Relaxed surfaces of Hf2Nb2C3 (C2/m)

Miller indices refer to the conventional cell with roughly a = 10.8 Å, b = 3.2 Å, c = 5.5 Å, beta = 102.9°. A slab's termination, or an adsorbate's site, needn't be the most stable one. Unless it was free, the lattice is the bulk crystal's, which may come from another functional.

A (31-1) slab (12 C, 8 Hf and 8 Nb atoms), relaxed in r2SCAN:
28
Lattice="6.3931 0 0 2.8701 6.3581 0 0 0 22.2043" pbc="T T F"
C 0.016 0.002 7.541
C 2.996 3.171 7.608
C 6.243 3.177 7.564
Hf 4.687 1.561 7.721
Nb 1.348 1.699 7.724
Hf 4.563 4.787 7.73
Nb 7.887 4.661 7.816
Nb 6.192 3.207 9.828
C 4.741 1.563 9.927
C 4.595 4.742 9.947
Hf 0.073 0.008 9.963
Hf 3.051 3.122 10.001
C 7.786 4.745 9.956
Nb 6.197 6.26 10.052
Hf 4.812 1.575 12.204
Hf 7.79 4.69 12.241
Nb 4.537 4.796 12.152
C 2.948 6.31 12.248
C 3.122 3.134 12.277
C 6.138 6.314 12.258
Nb 1.672 1.491 12.376
Nb 6.369 0.037 14.388
Nb 6.516 2.998 14.48
Hf 3.176 3.136 14.483
Hf 6.17 6.269 14.474
C 1.62 1.52 14.64
C 4.867 1.526 14.596
C 7.847 4.696 14.663

A (31-1) slab with CO added as an adsorbate (13 C, 8 Hf, 8 Nb and 1 O atoms), relaxed in r2SCAN with the first 14 atoms held:
30
Lattice="6.3931 0 0 2.8701 6.3581 0 0 0 22.2043" pbc="T T F"
C 0.016 0.002 6.291
C 6.243 3.177 6.314
C 2.996 3.171 6.358
Hf 4.687 1.561 6.471
Nb 1.348 1.699 6.474
Hf 4.563 4.787 6.48
Nb 7.887 4.661 6.566
Nb 6.192 3.207 8.578
Hf 0.073 0.008 8.713
C 4.741 1.563 8.677
C 4.595 4.742 8.697
C 7.786 4.745 8.706
Hf 3.051 3.122 8.751
Nb 6.197 6.26 8.802
Nb 4.545 4.801 10.947
Hf 4.833 1.585 10.961
C 3.113 3.123 11.03
Hf 7.761 4.676 10.98
C 2.953 6.301 11.008
C 6.135 6.333 11.021
Nb 1.67 1.495 11.069
Nb 2.922 6.294 13.128
Hf 3.091 3.124 13.209
C 1.537 1.557 13.324
C 4.853 1.567 13.346
C 7.86 4.702 13.263
Hf 6.168 6.282 13.266
Nb 6.373 3.046 13.377
C 4.476 4.817 13.583
O 5.474 4.667 14.54

A (31-1) slab with CO added as an adsorbate (13 C, 8 Hf, 8 Nb and 1 O atoms), relaxed in r2SCAN with the first 14 atoms held:
30
Lattice="6.3931 0 0 2.8701 6.3581 0 0 0 22.2043" pbc="T T F"
C 0.016 0.002 6.291
C 6.243 3.177 6.314
C 2.996 3.171 6.358
Hf 4.687 1.561 6.471
Nb 1.348 1.699 6.474
Hf 4.563 4.787 6.48
Nb 7.887 4.661 6.566
Nb 6.192 3.207 8.578
Hf 0.073 0.008 8.713
C 4.741 1.563 8.677
C 4.595 4.742 8.697
C 7.786 4.745 8.706
Hf 3.051 3.122 8.751
Nb 6.197 6.26 8.802
Nb 4.524 4.785 10.941
Hf 4.82 1.578 10.959
C 3.109 3.123 11.037
Hf 7.788 4.692 10.976
C 2.955 6.311 11.026
C 6.129 6.325 11.007
Nb 1.657 1.5 11.097
Nb 0.046 0.003 13.199
Nb 6.361 3.114 13.235
Hf 6.2 6.285 13.195
C 1.599 1.499 13.327
C 4.902 1.506 13.336
Hf 3.133 3.125 13.285
C 7.777 4.688 13.265
C 4.769 4.636 13.617
O 3.742 4.792 14.531

A (31-1) slab with CO added as an adsorbate (13 C, 8 Hf, 8 Nb and 1 O atoms), relaxed in r2SCAN with the first 14 atoms held:
30
Lattice="6.3931 0 0 2.8701 6.3581 0 0 0 22.2043" pbc="T T F"
C 0.016 0.002 6.291
C 6.243 3.177 6.314
C 2.996 3.171 6.358
Hf 4.687 1.561 6.471
Nb 1.348 1.699 6.474
Hf 4.563 4.787 6.48
Nb 7.887 4.661 6.566
Nb 6.192 3.207 8.578
Hf 0.073 0.008 8.713
C 4.741 1.563 8.677
C 4.595 4.742 8.697
C 7.786 4.745 8.706
Hf 3.051 3.122 8.751
Nb 6.197 6.26 8.802
Hf 4.807 1.577 10.954
C 3.087 3.135 11.027
Hf 7.785 4.702 10.976
Nb 4.547 4.798 10.957
C 2.939 6.307 11.019
C 6.138 6.325 11.013
Nb 1.659 1.474 11.098
Nb 0.02 0.008 13.189
C 1.551 1.588 13.232
Hf 3.092 3.108 13.216
Nb 6.332 3.12 13.175
C 4.878 1.484 13.325
Hf 6.171 6.273 13.278
C 7.838 4.702 13.37
C 4.699 4.599 13.583
O 4.502 5.601 14.516
